Relaxed point defects in InGaAgO4Au (P21/m)

Each is one defect in a periodic cell, named by the atoms that it adds and removes. Nearby atoms may have rearranged, and its site needn't be the most stable one. Unless it was free, the lattice is the bulk crystal's, which may come from another functional.

One O vacancy (Ag12Au12Ga12In12O47, charge +2), loosely relaxed in r2SCAN:
95
Lattice="-10.8463 0 -0.0099 -5.4231 9.434 -0.0049 -0.0006 0 -12.5128" pbc="T T T"
In -4.068 0.786 -12.503
In -9.482 3.929 -12.518
In -4.058 3.929 -12.473
In -14.906 7.076 -12.524
In -9.484 7.076 -12.479
O -7.66 0.785 -11.448
O -2.248 0.786 -11.381
O -13.08 3.926 -11.387
O -7.666 3.92 -11.404
O -13.09 7.086 -11.411
O -7.662 7.081 -11.381
O -15.815 8.656 -11.353
O -5.006 2.348 -11.337
O -10.385 2.35 -11.341
O -10.406 5.496 -11.338
O -4.983 5.511 -11.335
O -10.434 8.66 -11.34
Ag -7.71 0.802 -9.25
Ag -2.27 0.787 -9.302
Au -10.356 2.326 -9.3
Au -5.062 2.341 -9.293
Ag -13.083 3.92 -9.306
Ag -7.659 3.893 -9.31
Au -10.403 5.492 -9.302
Au -4.978 5.514 -9.296
Ag -13.089 7.113 -9.316
Ag -7.679 7.086 -9.299
Au -15.795 8.681 -9.309
Au -10.502 8.664 -9.297
O -2.269 0.79 -7.194
O -10.42 2.328 -7.242
O -5.02 2.375 -7.228
O -13.088 3.926 -7.192
O -7.622 3.941 -7.185
O -10.392 5.484 -7.243
O -4.969 5.523 -7.236
O -13.047 7.066 -7.189
O -7.668 7.083 -7.185
O -10.451 8.631 -7.237
O -5.004 8.68 -7.234
Ga -4.065 0.785 -6.282
Ga -1.429 2.364 -6.258
Ga -9.45 3.919 -6.302
Ga -12.197 5.455 -6.271
Ga -6.772 5.553 -6.267
Ga -14.877 7.087 -6.307
Ga -6.851 8.648 -6.264
Ga -9.679 0.786 -6.169
Ga -4.015 3.977 -6.244
Ga -9.437 7.029 -6.247
Ga -6.686 2.541 -6.144
Ga -12.108 8.462 -6.146
O -8.519 2.228 -5.506
O -13.945 8.774 -5.509
O -5.98 0.785 -5.407
O -3.227 2.36 -5.341
O -11.25 3.885 -5.303
O -13.995 5.541 -5.345
O -8.571 5.465 -5.341
O -5.835 7.121 -5.298
O -8.652 8.646 -5.345
O -0.528 0.79 -5.245
O -5.81 4.013 -5.244
O -11.232 6.991 -5.248
Au -5.927 0.786 -3.291
Ag -8.588 2.328 -3.295
Ag -14.016 8.677 -3.303
Au -0.477 0.786 -3.186
Ag -3.197 2.36 -3.209
Au -11.263 3.906 -3.234
Au -5.839 3.971 -3.186
Ag -14.004 5.517 -3.219
Ag -8.578 5.487 -3.214
Au -11.261 7.034 -3.191
Au -5.846 7.098 -3.23
Ag -8.625 8.646 -3.213
O -11.296 0.786 -1.166
O -5.858 0.785 -1.238
O -8.617 2.368 -1.174
O -11.291 3.925 -1.184
O -5.856 3.937 -1.159
O -11.279 7.066 -1.165
O -5.871 7.077 -1.18
O -14.041 8.634 -1.183
O -3.185 2.36 -1.108
O -8.605 5.513 -1.117
O -3.182 5.491 -1.113
O -8.612 8.644 -1.112
In -6.797 2.354 -0.058
In -12.222 8.65 -0.067
In -9.473 0.785 -0.026
In -1.362 2.359 -0.003
In -12.213 5.499 -0.017
In -6.789 5.507 -0.009
In -6.788 8.646 -0.011

One O vacancy (Ag12Au12Ga12In12O47, charge +1, atomic moments summing to 0.7 μB), loosely relaxed in r2SCAN:
95
Lattice="-10.8463 0 -0.0099 -5.4231 9.434 -0.0049 -0.0006 0 -12.5128" pbc="T T T"
In -9.467 0.784 -12.502
In -4.065 0.787 -12.512
In -4.062 3.926 -12.487
In -9.486 7.078 -12.492
O -7.665 0.786 -11.367
O -2.248 0.786 -11.392
O -10.398 2.359 -11.355
O -13.085 3.928 -11.398
O -7.671 3.929 -11.408
O -13.095 7.079 -11.409
O -7.664 7.079 -11.394
O -10.419 8.657 -11.352
O -4.993 2.35 -11.346
O -10.407 5.499 -11.346
O -4.985 5.508 -11.344
O -4.98 8.646 -11.35
Ag -2.264 0.787 -9.303
Au -10.378 2.337 -9.309
Au -5.024 2.35 -9.297
Ag -13.088 3.924 -9.308
Ag -7.667 3.891 -9.311
Au -10.405 5.496 -9.301
Au -4.98 5.511 -9.297
Ag -13.092 7.12 -9.312
Ag -7.677 7.08 -9.303
Au -15.815 8.661 -9.311
Au -10.457 8.659 -9.303
Ag -7.696 0.795 -9.081
O -2.264 0.788 -7.192
O -10.427 2.345 -7.245
O -4.993 2.382 -7.232
O -13.088 3.925 -7.193
O -7.636 3.955 -7.191
O -10.397 5.487 -7.242
O -4.972 5.519 -7.237
O -13.058 7.052 -7.189
O -7.671 7.081 -7.187
O -10.426 8.628 -7.239
O -5.015 8.659 -7.236
Ga -4.061 0.786 -6.281
Ga -1.412 2.361 -6.263
Ga -9.454 3.92 -6.299
Ga -12.205 5.463 -6.271
Ga -6.781 5.542 -6.27
Ga -9.447 7.043 -6.252
Ga -14.88 7.083 -6.301
Ga -6.84 8.645 -6.268
Ga -9.627 0.784 -6.226
Ga -6.712 2.5 -6.204
Ga -4.019 3.965 -6.246
Ga -12.136 8.509 -6.201
O -8.535 2.253 -5.475
O -13.962 8.749 -5.477
O -5.961 0.789 -5.389
O -0.491 0.786 -5.263
O -3.207 2.356 -5.339
O -11.258 3.901 -5.299
O -5.827 3.983 -5.262
O -14.007 5.528 -5.341
O -8.585 5.479 -5.34
O -11.253 7.022 -5.264
O -5.844 7.102 -5.295
O -8.635 8.649 -5.341
Au -5.917 0.786 -3.277
Ag -8.581 2.327 -3.281
Ag -14.011 8.677 -3.286
Au -0.454 0.786 -3.2
Ag -3.187 2.356 -3.217
Au -11.268 3.915 -3.236
Au -5.85 3.95 -3.2
Ag -14.011 5.513 -3.223
Ag -8.587 5.495 -3.222
Au -11.271 7.053 -3.202
Au -5.851 7.089 -3.232
Ag -8.616 8.652 -3.221
O -11.283 0.786 -1.171
O -5.868 0.785 -1.213
O -8.61 2.358 -1.155
O -11.293 3.931 -1.186
O -5.867 3.925 -1.163
O -11.29 7.079 -1.166
O -5.871 7.074 -1.183
O -14.035 8.645 -1.16
O -3.183 2.36 -1.121
O -8.61 5.513 -1.126
O -3.185 5.492 -1.119
O -8.608 8.645 -1.125
In -6.8 2.345 -0.021
In -1.364 2.357 -0.013
In -9.482 3.93 -0.01
In -12.214 5.504 -0.021
In -6.792 5.503 -0.019
In -14.907 7.076 -0.014
In -6.789 8.648 -0.02
In -12.226 8.66 -0.027

One Ag vacancy (Ag11Au12Ga12In12O48, charge -1), relaxed in r2SCAN:
95
Lattice="-10.8463 0 -0.0099 -5.4231 9.434 -0.0049 -0.0006 0 -12.5128" pbc="T T T"
In -4.062 0.786 -12.501
In -6.799 2.333 -12.477
In -9.484 3.929 -12.502
In -4.066 3.924 -12.506
In -14.907 7.075 -12.506
In -9.49 7.08 -12.512
In -12.224 8.67 -12.479
In -9.454 0.785 -12.432
O -7.656 0.786 -11.364
O -2.236 0.786 -11.414
O -13.084 3.931 -11.43
O -7.669 3.95 -11.398
O -10.411 5.506 -11.36
O -4.988 5.499 -11.355
O -13.093 7.054 -11.401
O -7.662 7.073 -11.425
O -10.425 2.375 -11.343
O -4.96 2.362 -11.338
O -10.384 8.644 -11.341
O -5.003 8.631 -11.339
Ag -2.253 0.786 -9.305
Au -10.428 2.365 -9.294
Au -4.968 2.352 -9.288
Ag -13.097 3.931 -9.319
Ag -7.683 3.951 -9.302
Au -10.411 5.505 -9.301
Au -4.99 5.501 -9.297
Ag -13.098 7.052 -9.304
Ag -7.686 7.073 -9.314
Au -5.008 8.64 -9.289
Au -10.399 8.654 -9.291
O -7.668 0.787 -7.181
O -2.244 0.785 -7.184
O -10.419 2.367 -7.243
O -4.975 2.358 -7.238
O -13.092 3.932 -7.198
O -7.674 3.934 -7.194
O -10.414 5.507 -7.241
O -4.989 5.501 -7.238
O -13.095 7.072 -7.196
O -7.668 7.074 -7.191
O -10.403 8.648 -7.24
O -4.996 8.637 -7.237
Ga -9.43 0.783 -6.299
Ga -4.047 0.787 -6.251
Ga -6.823 2.323 -6.311
Ga -1.376 2.356 -6.272
Ga -9.471 3.929 -6.26
Ga -4.051 3.924 -6.259
Ga -12.229 5.51 -6.278
Ga -6.805 5.496 -6.277
Ga -14.892 7.073 -6.262
Ga -9.472 7.081 -6.261
Ga -6.795 8.648 -6.275
Ga -12.249 8.683 -6.316
O -11.271 0.786 -5.299
O -5.835 0.788 -5.279
O -8.619 2.377 -5.332
O -3.171 2.359 -5.336
O -11.289 3.938 -5.298
O -5.865 3.924 -5.295
O -8.609 5.507 -5.343
O -3.186 5.496 -5.336
O -11.288 7.082 -5.298
O -5.866 7.066 -5.292
O -14.043 8.624 -5.333
O -8.594 8.646 -5.34
Au -11.259 0.785 -3.24
Au -5.846 0.784 -3.225
Ag -8.599 2.36 -3.219
Ag -3.168 2.354 -3.228
Au -11.285 3.934 -3.247
Au -5.87 3.912 -3.236
Ag -8.605 5.503 -3.234
Ag -3.181 5.501 -3.228
Au -11.293 7.094 -3.239
Au -5.861 7.064 -3.24
Ag -14.019 8.639 -3.221
Ag -8.588 8.647 -3.233
O -11.251 0.785 -1.178
O -5.856 0.783 -1.172
O -11.286 3.938 -1.194
O -5.877 3.901 -1.174
O -11.301 7.102 -1.177
O -5.863 7.065 -1.189
O -8.612 2.36 -1.117
O -3.178 2.354 -1.131
O -8.617 5.505 -1.135
O -3.194 5.498 -1.13
O -14.035 8.641 -1.12
O -8.602 8.649 -1.136
In -1.356 2.355 -0.035
In -12.213 5.51 -0.045
In -6.788 5.493 -0.04
In -6.779 8.649 -0.04

One Ga vacancy (Ag12Au12Ga11In12O48, charge -3), loosely relaxed in r2SCAN:
95
Lattice="-10.8463 0 -0.0099 -5.4231 9.434 -0.0049 -0.0006 0 -12.5128" pbc="T T T"
In -9.492 0.788 -12.489
In -4.064 0.787 -12.49
In -9.492 3.926 -12.508
In -4.068 3.932 -12.502
In -14.915 7.083 -12.512
In -9.488 7.076 -12.508
O -7.673 0.788 -11.393
O -2.244 0.788 -11.405
O -10.411 2.361 -11.355
O -4.993 2.362 -11.351
O -13.092 3.936 -11.417
O -7.668 3.933 -11.422
O -10.413 5.507 -11.365
O -4.991 5.503 -11.359
O -13.09 7.076 -11.425
O -7.668 7.072 -11.411
O -10.414 8.647 -11.355
O -4.988 8.65 -11.348
Ag -7.683 0.785 -9.274
Ag -2.243 0.795 -9.303
Au -10.451 2.441 -9.279
Au -4.978 2.362 -9.277
Ag -13.105 3.939 -9.296
Ag -7.67 3.937 -9.319
Au -10.408 5.527 -9.29
Au -4.988 5.485 -9.284
Ag -13.09 7.072 -9.321
Ag -7.678 7.071 -9.29
Au -10.393 8.65 -9.28
Au -5.029 8.575 -9.27
O -7.368 0.786 -7.255
O -10.535 2.617 -7.292
O -5.113 8.388 -7.283
O -2.272 0.791 -7.228
O -4.95 2.374 -7.239
O -13.103 3.941 -7.198
O -7.634 3.966 -7.245
O -10.404 5.539 -7.249
O -4.982 5.467 -7.244
O -13.058 7.043 -7.244
O -7.68 7.07 -7.191
O -10.373 8.633 -7.241
Ga -4.036 0.789 -6.255
Ga -12.177 2.333 -6.275
Ga -6.852 2.329 -6.271
Ga -9.451 3.88 -6.262
Ga -4.037 3.929 -6.264
Ga -12.221 5.505 -6.284
Ga -6.798 5.503 -6.281
Ga -14.875 7.124 -6.261
Ga -9.46 7.078 -6.266
Ga -12.274 8.678 -6.272
Ga -6.756 8.679 -6.273
O -8.599 5.525 -5.353
O -3.188 2.373 -5.344
O -8.443 2.614 -5.253
O -5.827 3.948 -5.297
O -11.298 3.972 -5.264
O -3.177 5.483 -5.346
O -5.877 7.035 -5.257
O -11.248 7.055 -5.299
O -13.865 8.391 -5.254
O -8.612 8.636 -5.347
O -5.798 0.785 -5.245
O -0.729 0.788 -5.214
Au -5.849 3.934 -3.256
Ag -14.019 5.526 -3.256
Ag -8.597 5.485 -3.254
Au -11.265 7.076 -3.258
Au -5.821 0.788 -3.222
Au -0.535 0.789 -3.233
Ag -8.602 2.365 -3.239
Ag -3.169 2.369 -3.24
Au -11.299 3.948 -3.238
Au -5.872 7.058 -3.232
Ag -14.016 8.643 -3.241
Ag -8.585 8.645 -3.244
O -11.284 0.786 -1.166
O -5.862 0.785 -1.158
O -11.292 3.932 -1.174
O -5.868 3.925 -1.18
O -11.29 7.081 -1.183
O -5.868 7.075 -1.169
O -8.616 2.348 -1.126
O -3.188 2.359 -1.115
O -8.615 5.499 -1.131
O -3.193 5.508 -1.124
O -8.611 8.649 -1.12
O -14.039 8.659 -1.129
In -6.795 2.354 -0.029
In -1.363 2.359 -0.022
In -12.214 5.505 -0.043
In -6.791 5.503 -0.04
In -6.786 8.649 -0.025
In -12.218 8.653 -0.032

One Ga vacancy (Ag12Au12Ga11In12O48, charge -2, atomic moments summing to 1 μB), loosely relaxed in r2SCAN:
95
Lattice="-10.8463 0 -0.0099 -5.4231 9.434 -0.0049 -0.0006 0 -12.5128" pbc="T T T"
In -9.495 0.789 -12.488
In -4.066 0.788 -12.491
In -9.493 3.928 -12.507
In -4.069 3.931 -12.503
In -9.49 7.076 -12.51
In -4.072 7.082 -12.502
O -7.674 0.791 -11.386
O -2.246 0.789 -11.399
O -10.411 2.365 -11.353
O -13.094 3.937 -11.415
O -7.669 3.933 -11.418
O -10.414 5.509 -11.362
O -4.991 5.504 -11.356
O -13.094 7.079 -11.423
O -7.671 7.073 -11.41
O -10.415 8.646 -11.351
O -4.994 2.362 -11.349
O -4.987 8.651 -11.346
Ag -7.638 0.787 -9.273
Ag -2.251 0.789 -9.302
Au -10.447 2.447 -9.278
Au -4.978 2.362 -9.278
Ag -13.109 3.942 -9.296
Ag -7.662 3.948 -9.317
Au -10.409 5.524 -9.29
Au -4.99 5.49 -9.284
Ag -13.093 7.072 -9.319
Ag -7.677 7.074 -9.291
Au -10.401 8.638 -9.28
Au -5.027 8.579 -9.27
O -7.379 0.783 -7.257
O -10.529 2.615 -7.291
O -10.406 5.539 -7.25
O -5.109 8.389 -7.284
O -2.27 0.789 -7.231
O -4.951 2.37 -7.238
O -13.102 3.939 -7.198
O -7.638 3.957 -7.245
O -4.982 5.464 -7.245
O -13.062 7.047 -7.242
O -7.68 7.068 -7.191
O -10.377 8.63 -7.242
Ga -4.035 0.788 -6.255
Ga -12.176 2.332 -6.277
Ga -6.842 2.33 -6.27
Ga -9.452 3.883 -6.264
Ga -4.037 3.928 -6.264
Ga -12.222 5.505 -6.286
Ga -6.797 5.503 -6.279
Ga -14.878 7.123 -6.262
Ga -9.458 7.077 -6.267
Ga -12.27 8.673 -6.273
Ga -6.755 8.677 -6.271
O -8.601 5.523 -5.352
O -3.187 2.372 -5.342
O -5.827 3.948 -5.296
O -11.295 3.973 -5.261
O -3.177 5.486 -5.344
O -5.875 7.039 -5.256
O -11.252 7.057 -5.296
O -13.869 8.405 -5.25
O -8.613 8.637 -5.345
O -5.807 0.782 -5.247
O -0.729 0.79 -5.214
O -8.436 2.618 -5.248
Au -5.849 3.932 -3.256
Ag -8.595 5.494 -3.253
Au -11.271 7.07 -3.259
Au -5.828 0.781 -3.223
Au -0.532 0.793 -3.234
Ag -8.592 2.38 -3.241
Ag -3.173 2.365 -3.24
Au -11.291 3.951 -3.239
Ag -3.172 5.511 -3.246
Au -5.867 7.06 -3.233
Ag -14.003 8.618 -3.242
Ag -8.584 8.648 -3.245
O -11.285 0.788 -1.168
O -5.866 0.784 -1.16
O -11.294 3.932 -1.179
O -5.871 3.925 -1.183
O -11.294 7.079 -1.189
O -5.87 7.076 -1.172
O -8.616 2.347 -1.133
O -3.189 2.358 -1.119
O -8.617 5.498 -1.134
O -3.194 5.508 -1.128
O -8.613 8.649 -1.124
O -14.039 8.659 -1.137
In -6.794 2.356 -0.028
In -1.366 2.359 -0.019
In -12.217 5.505 -0.04
In -6.792 5.504 -0.038
In -6.789 8.65 -0.025
In -12.218 8.653 -0.03

One Au vacancy (Ag12Au11Ga12In12O48, charge -1), loosely relaxed in r2SCAN:
95
Lattice="-10.8463 0 -0.0099 -5.4231 9.434 -0.0049 -0.0006 0 -12.5128" pbc="T T T"
In -9.487 0.786 -12.506
In -9.475 3.923 -12.494
In -4.062 3.931 -12.5
In -14.899 7.083 -12.499
In -9.484 7.074 -12.505
O -7.69 0.787 -11.397
O -2.272 0.786 -11.41
O -13.083 3.943 -11.405
O -7.644 3.902 -11.416
O -13.068 7.104 -11.419
O -7.661 7.064 -11.399
O -10.42 2.357 -11.345
O -4.973 2.378 -11.343
O -10.402 5.494 -11.346
O -4.98 5.513 -11.341
O -10.395 8.628 -11.348
O -4.997 8.651 -11.339
Ag -7.693 0.789 -9.313
Ag -2.29 0.785 -9.296
Au -10.425 2.356 -9.29
Au -4.966 2.391 -9.301
Ag -13.094 3.939 -9.303
Ag -7.656 3.901 -9.302
Au -10.406 5.492 -9.292
Au -4.98 5.517 -9.286
Ag -13.077 7.103 -9.306
Ag -7.673 7.062 -9.297
Au -10.388 8.621 -9.305
Au -5.003 8.651 -9.284
O -4.958 2.408 -7.259
O -10.381 8.596 -7.262
O -7.721 0.787 -7.219
O -2.264 0.785 -7.174
O -10.422 2.357 -7.236
O -13.08 3.939 -7.191
O -7.654 3.908 -7.18
O -10.404 5.484 -7.238
O -4.98 5.518 -7.232
O -13.077 7.096 -7.183
O -7.659 7.06 -7.184
O -5.003 8.646 -7.231
Ga -9.476 0.785 -6.262
Ga -1.389 2.355 -6.261
Ga -9.457 3.917 -6.256
Ga -4.042 3.932 -6.257
Ga -12.218 5.512 -6.271
Ga -6.792 5.488 -6.266
Ga -14.883 7.086 -6.26
Ga -9.465 7.067 -6.262
Ga -6.815 8.644 -6.266
Ga -4.093 0.782 -6.222
Ga -6.772 2.308 -6.242
Ga -12.2 8.696 -6.247
O -5.858 0.783 -5.382
O -11.29 0.782 -5.292
O -8.608 2.348 -5.333
O -3.177 2.367 -5.329
O -11.278 3.927 -5.288
O -5.849 3.938 -5.282
O -8.597 5.494 -5.34
O -3.177 5.51 -5.336
O -11.271 7.062 -5.289
O -5.861 7.076 -5.281
O -8.602 8.632 -5.329
O -14.035 8.653 -5.337
Au -11.296 0.786 -3.234
Ag -8.629 2.373 -3.23
Ag -3.157 2.388 -3.226
Au -11.281 3.93 -3.231
Au -5.854 3.926 -3.236
Ag -8.591 5.498 -3.224
Ag -3.17 5.511 -3.219
Au -11.274 7.082 -3.243
Au -5.864 7.078 -3.225
Ag -14.058 8.63 -3.233
Ag -8.582 8.618 -3.23
O -11.292 0.785 -1.177
O -11.284 3.929 -1.172
O -5.857 3.947 -1.191
O -11.278 7.057 -1.197
O -5.863 7.076 -1.167
O -5.856 0.784 -1.145
O -8.627 2.359 -1.139
O -3.171 2.376 -1.134
O -8.608 5.497 -1.12
O -3.185 5.507 -1.113
O -14.051 8.645 -1.14
O -8.594 8.628 -1.141
In -6.771 2.326 -0.078
In -12.195 8.677 -0.08
In -4.089 0.785 -0.038
In -1.374 2.357 -0.015
In -12.208 5.514 -0.029
In -6.785 5.493 -0.024
In -6.797 8.649 -0.019

One In vacancy (Ag12Au12Ga12In11O48, charge -3), loosely relaxed in r2SCAN:
95
Lattice="-10.8463 0 -0.0099 -5.4231 9.434 -0.0049 -0.0006 0 -12.5128" pbc="T T T"
In -4.053 0.785 -12.501
In -9.475 3.812 -12.506
In -4.051 3.926 -12.498
In -9.472 7.078 -12.505
In -14.897 7.192 -12.511
O -2.259 0.786 -11.384
O -4.997 2.367 -11.359
O -13.068 3.91 -11.427
O -7.644 3.951 -11.388
O -10.386 5.492 -11.361
O -4.963 5.515 -11.355
O -13.068 7.054 -11.392
O -7.643 7.097 -11.423
O -10.417 8.638 -11.364
O -7.567 0.784 -11.317
O -10.434 2.423 -11.277
O -5.008 8.587 -11.273
Ag -7.684 0.785 -9.304
Ag -2.237 0.792 -9.305
Au -10.433 2.391 -9.297
Au -4.996 2.359 -9.315
Ag -13.092 3.927 -9.333
Ag -7.683 3.919 -9.309
Au -10.405 5.506 -9.316
Au -4.983 5.499 -9.311
Ag -13.102 7.087 -9.313
Ag -7.662 7.082 -9.33
Au -10.413 8.647 -9.321
Au -5.006 8.619 -9.291
O -7.678 0.788 -7.189
O -2.262 0.789 -7.187
O -10.417 2.367 -7.223
O -4.995 2.361 -7.241
O -13.099 3.935 -7.198
O -7.672 3.934 -7.186
O -10.414 5.51 -7.24
O -4.991 5.498 -7.235
O -13.093 7.074 -7.189
O -7.675 7.074 -7.194
O -10.415 8.645 -7.246
O -4.994 8.639 -7.217
Ga -9.485 0.786 -6.262
Ga -4.053 0.787 -6.261
Ga -6.808 2.357 -6.274
Ga -1.382 2.359 -6.27
Ga -9.48 3.93 -6.259
Ga -4.053 3.931 -6.256
Ga -12.228 5.505 -6.274
Ga -6.805 5.504 -6.27
Ga -14.898 7.077 -6.262
Ga -9.472 7.075 -6.26
Ga -12.228 8.65 -6.279
Ga -6.804 8.649 -6.275
O -14.028 8.649 -5.35
O -5.86 0.786 -5.303
O -0.453 0.786 -5.31
O -8.608 2.356 -5.348
O -3.187 2.361 -5.34
O -11.295 3.943 -5.301
O -5.863 3.928 -5.29
O -8.609 5.501 -5.337
O -3.187 5.506 -5.332
O -11.284 7.08 -5.295
O -5.871 7.065 -5.296
O -8.608 8.645 -5.343
Au -5.842 0.785 -3.233
Au -0.492 0.785 -3.239
Ag -8.601 2.37 -3.238
Ag -3.155 2.36 -3.199
Au -11.298 3.942 -3.234
Au -5.857 3.916 -3.214
Ag -8.603 5.478 -3.2
Ag -3.179 5.528 -3.194
Au -11.274 7.089 -3.218
Au -5.868 7.061 -3.229
Ag -14.017 8.633 -3.242
Ag -8.573 8.649 -3.204
O -0.513 0.786 -1.262
O -5.828 0.783 -1.197
O -8.562 2.437 -1.228
O -5.857 3.902 -1.169
O -11.298 3.956 -1.199
O -5.874 7.046 -1.195
O -11.278 7.099 -1.173
O -13.983 8.564 -1.233
O -3.15 2.361 -1.102
O -8.622 5.486 -1.105
O -3.2 5.516 -1.1
O -8.571 8.642 -1.108
In -12.1 2.296 -0.028
In -6.898 2.293 -0.028
In -12.207 5.509 -0.033
In -6.783 5.495 -0.029
In -12.319 8.708 -0.031
In -6.675 8.709 -0.024

One In vacancy (Ag12Au12Ga12In11O48, charge -2, atomic moments summing to 1 μB), loosely relaxed in r2SCAN:
95
Lattice="-10.8463 0 -0.0099 -5.4231 9.434 -0.0049 -0.0006 0 -12.5128" pbc="T T T"
In -4.051 0.786 -12.504
In -9.475 3.813 -12.502
In -4.047 3.925 -12.499
In -9.468 7.076 -12.505
In -14.901 7.19 -12.505
O -2.257 0.785 -11.38
O -4.998 2.364 -11.358
O -13.065 3.908 -11.424
O -7.64 3.947 -11.39
O -10.383 5.493 -11.357
O -4.957 5.515 -11.353
O -13.065 7.061 -11.395
O -7.64 7.099 -11.423
O -10.418 8.637 -11.362
O -7.58 0.786 -11.313
O -10.426 2.418 -11.274
O -4.999 8.595 -11.273
Ag -7.646 0.795 -9.309
Ag -2.243 0.789 -9.306
Au -10.42 2.391 -9.296
Au -5 2.362 -9.317
Ag -13.093 3.928 -9.331
Ag -7.675 3.932 -9.31
Au -10.409 5.501 -9.315
Au -4.98 5.507 -9.31
Ag -13.111 7.093 -9.313
Ag -7.66 7.086 -9.33
Au -10.423 8.634 -9.322
Au -5.006 8.628 -9.292
O -10.422 8.64 -7.25
O -7.683 0.785 -7.198
O -2.265 0.787 -7.193
O -10.417 2.368 -7.224
O -4.999 2.359 -7.244
O -13.101 3.934 -7.198
O -7.677 3.932 -7.188
O -10.419 5.508 -7.242
O -4.993 5.499 -7.236
O -13.099 7.076 -7.189
O -7.678 7.074 -7.196
O -4.993 8.641 -7.218
Ga -9.49 0.786 -6.262
Ga -4.057 0.785 -6.263
Ga -6.809 2.359 -6.274
Ga -1.386 2.358 -6.269
Ga -9.483 3.931 -6.26
Ga -4.057 3.931 -6.256
Ga -12.233 5.506 -6.274
Ga -6.808 5.505 -6.271
Ga -14.904 7.077 -6.262
Ga -9.474 7.075 -6.261
Ga -12.23 8.648 -6.279
Ga -6.808 8.648 -6.276
O -5.868 0.783 -5.305
O -0.455 0.787 -5.308
O -8.61 2.356 -5.342
O -3.191 2.36 -5.34
O -11.297 3.944 -5.295
O -5.867 3.929 -5.289
O -8.613 5.502 -5.334
O -3.189 5.508 -5.327
O -11.289 7.08 -5.289
O -5.872 7.068 -5.295
O -8.612 8.646 -5.342
O -14.028 8.653 -5.338
Au -5.852 0.781 -3.236
Au -0.485 0.788 -3.239
Ag -8.605 2.383 -3.234
Ag -3.159 2.354 -3.201
Au -11.292 3.941 -3.232
Au -5.862 3.918 -3.215
Ag -8.605 5.483 -3.2
Ag -3.183 5.509 -3.195
Au -11.282 7.083 -3.218
Au -5.86 7.061 -3.23
Ag -14.009 8.609 -3.235
Ag -8.574 8.649 -3.206
O -0.505 0.788 -1.262
O -5.83 0.781 -1.199
O -8.565 2.424 -1.228
O -5.856 3.902 -1.171
O -11.294 3.956 -1.202
O -5.867 7.048 -1.198
O -11.28 7.097 -1.177
O -13.983 8.577 -1.235
O -3.144 2.361 -1.104
O -8.62 5.481 -1.107
O -3.195 5.522 -1.104
O -8.57 8.641 -1.111
In -12.095 2.297 -0.025
In -6.887 2.294 -0.033
In -12.203 5.505 -0.028
In -6.777 5.499 -0.028
In -12.307 8.71 -0.031
In -6.671 8.708 -0.025

One interstitial O atom (Ag12Au12Ga12In12O49, charge -2), loosely relaxed in r2SCAN:
97
Lattice="-10.8463 0 -0.0099 -5.4231 9.434 -0.0049 -0.0006 0 -12.5128" pbc="T T T"
In -6.858 8.647 -12.157
In -3.973 0.708 -12.133
In -9.398 7.152 -12.142
O -7.732 0.785 -11.493
O -7.586 3.868 -11.499
O -13.012 3.994 -11.505
O -13.154 7.077 -11.498
O -1.984 1.159 -11.389
O -10.342 2.432 -11.425
O -4.92 5.43 -11.418
O -7.416 6.702 -11.397
O -4.985 2.377 -11.317
O -10.409 5.485 -11.321
O -15.765 8.647 -11.329
O -10.803 8.647 -11.323
O -8.533 8.649 -10.566
Ag -7.697 0.789 -9.375
Au -10.391 2.379 -9.369
Ag -13.08 3.915 -9.393
Ag -7.656 3.95 -9.387
Au -4.966 5.478 -9.364
Ag -13.119 7.081 -9.381
Ag -2.181 0.906 -9.272
Au -5.008 2.373 -9.275
Au -10.426 5.491 -9.279
Ag -7.595 6.957 -9.278
Au -15.796 8.648 -9.287
Au -10.634 8.651 -9.263
O -10.422 2.351 -7.286
O -5.003 5.513 -7.281
O -7.678 0.799 -7.217
O -4.999 2.355 -7.228
O -7.69 3.941 -7.233
O -2.266 3.925 -7.23
O -10.424 5.514 -7.23
O -13.103 7.071 -7.221
O -5.011 8.648 -7.229
O -10.43 8.653 -7.19
O -2.267 0.782 -7.134
O -7.691 7.089 -7.139
Ga -9.482 0.79 -6.301
Ga -6.821 2.363 -6.308
Ga -1.397 2.357 -6.293
Ga -9.483 3.933 -6.302
Ga -4.059 3.934 -6.298
Ga -12.246 5.506 -6.311
Ga -6.823 5.511 -6.295
Ga -14.906 7.073 -6.305
Ga -12.235 8.651 -6.3
Ga -4.061 0.78 -6.216
Ga -9.485 7.088 -6.221
Ga -6.828 8.651 -6.232
O -8.622 2.365 -5.381
O -11.305 3.92 -5.352
O -3.199 5.5 -5.373
O -14.03 8.647 -5.387
O -11.275 0.794 -5.299
O -5.886 0.804 -5.28
O -3.198 2.383 -5.331
O -5.882 3.948 -5.346
O -8.622 5.485 -5.334
O -11.312 7.065 -5.284
O -5.856 7.072 -5.293
O -8.623 8.649 -5.249
Ag -8.607 2.365 -3.276
Au -5.844 3.91 -3.306
Au -11.27 3.962 -3.311
Ag -3.185 5.494 -3.269
Ag -14.041 8.648 -3.298
Au -0.446 0.75 -3.226
Au -5.826 0.787 -3.215
Ag -3.214 2.315 -3.205
Ag -8.64 5.547 -3.211
Au -11.252 7.079 -3.219
Au -5.871 7.114 -3.23
Ag -8.59 8.646 -3.049
O -5.794 3.847 -1.273
O -11.216 4.014 -1.277
O -0.469 0.707 -1.189
O -5.761 0.771 -1.175
O -8.596 2.368 -1.2
O -3.174 5.49 -1.194
O -11.186 7.09 -1.18
O -5.89 7.152 -1.194
O -14.106 8.646 -1.224
O -3.231 2.265 -1.113
O -8.655 5.59 -1.122
O -8.578 8.647 -0.917
In -12.148 2.442 -0.258
In -6.727 5.42 -0.255
In -12.283 8.648 -0.203
In -6.752 2.294 -0.078
In -12.175 5.568 -0.084
In -9.529 0.804 -0.046
In -3.999 3.884 -0.014
In -9.42 3.977 -0.018
In -4.105 7.056 -0.039
